Relaxed structures: P-3m1 Ge2Sb2Te5(0001) on P4mm BaTiO3(110)

6 cells of Ge2Sb2Te5(0001) on 4 of BaTiO3(110), with [11-20] along [001]; the film is strained by +2.0% and −4.8% in the plane and +1.7% along its normal. The learned potential PET-MAD placed the film on the substrate, for up to three pairs of terminations. DFT then relaxed up to 6 Å on each side of the interface, with the rest of the substrate held and the rest of the film rigid, and the same atoms of each slab alone.

The strained slab of P-3m1 Ge2Sb2Te5(0001) alone (24 Ge, 24 Sb and 60 Te atoms), relaxed in r2SCAN+rVV10:
108
Lattice="4.0379 0 0 0 22.4926 0 0 0 46.08" pbc="T T F"
Te 2.144 2.01 7.037
Te 0.125 5.759 7.037
Te 2.144 9.508 7.037
Te 0.125 13.256 7.037
Te 2.144 17.005 7.037
Te 0.125 20.754 7.037
Sb 0.123 3.314 8.763
Sb 2.142 7.063 8.763
Sb 0.123 10.811 8.763
Sb 2.142 14.56 8.763
Sb 0.123 18.309 8.763
Sb 2.142 22.058 8.763
Te 0.123 0.885 10.81
Te 2.142 4.634 10.81
Te 0.123 8.383 10.81
Te 2.142 12.132 10.81
Te 0.123 15.88 10.81
Te 2.142 19.629 10.81
Ge 2.138 2.216 12.486
Ge 0.119 5.964 12.486
Ge 2.138 9.713 12.486
Ge 0.119 13.462 12.486
Ge 2.138 17.21 12.486
Ge 0.119 20.959 12.486
Te 0.124 3.469 14.231
Te 2.143 7.218 14.231
Te 0.124 10.967 14.231
Te 2.143 14.715 14.231
Te 0.124 18.464 14.231
Te 2.143 22.213 14.231
Ge 0.118 0.974 15.979
Ge 2.137 4.722 15.979
Ge 0.118 8.471 15.979
Ge 2.137 12.22 15.979
Ge 0.118 15.969 15.979
Ge 2.137 19.718 15.979
Te 2.141 2.248 17.659
Te 0.122 5.996 17.659
Te 2.141 9.745 17.659
Te 0.122 13.494 17.659
Te 2.141 17.243 17.659
Te 0.122 20.991 17.659
Sb 0.119 3.521 19.72
Sb 2.138 7.27 19.72
Sb 0.119 11.019 19.72
Sb 2.138 14.768 19.72
Sb 0.119 18.516 19.72
Sb 2.138 22.265 19.72
Te 0.124 1.056 21.444
Te 2.143 4.804 21.444
Te 0.124 8.553 21.444
Te 2.143 12.302 21.444
Te 0.124 16.051 21.444
Te 2.143 19.799 21.444
Te 2.143 2.139 24.632
Te 0.124 5.887 24.632
Te 2.143 9.636 24.632
Te 0.124 13.385 24.632
Te 2.143 17.134 24.632
Te 0.124 20.882 24.632
Sb 0.121 3.416 26.361
Sb 2.14 7.165 26.361
Sb 0.121 10.914 26.361
Sb 2.14 14.662 26.361
Sb 0.121 18.411 26.361
Sb 2.14 22.16 26.361
Te 0.124 0.943 28.426
Te 2.143 4.692 28.426
Te 0.124 8.441 28.426
Te 2.143 12.189 28.426
Te 0.124 15.938 28.426
Te 2.143 19.687 28.426
Ge 2.138 2.216 30.108
Ge 0.119 5.964 30.108
Ge 2.138 9.713 30.108
Ge 0.119 13.462 30.108
Ge 2.138 17.21 30.108
Ge 0.119 20.959 30.108
Te 0.124 3.469 31.854
Te 2.143 7.218 31.854
Te 0.124 10.967 31.854
Te 2.143 14.715 31.854
Te 0.124 18.464 31.854
Te 2.143 22.213 31.854
Ge 0.118 0.974 33.602
Ge 2.137 4.722 33.602
Ge 0.118 8.471 33.602
Ge 2.137 12.22 33.602
Ge 0.118 15.969 33.602
Ge 2.137 19.718 33.602
Te 2.142 2.297 35.275
Te 0.123 6.046 35.275
Te 2.142 9.795 35.275
Te 0.123 13.543 35.275
Te 2.142 17.292 35.275
Te 0.123 21.041 35.275
Sb 0.124 3.622 37.32
Sb 2.143 7.371 37.32
Sb 0.124 11.119 37.32
Sb 2.143 14.868 37.32
Sb 0.124 18.617 37.32
Sb 2.143 22.366 37.32
Te 0.127 1.181 39.042
Te 2.146 4.93 39.042
Te 0.127 8.679 39.042
Te 2.146 12.428 39.042
Te 0.127 16.176 39.042
Te 2.146 19.925 39.042
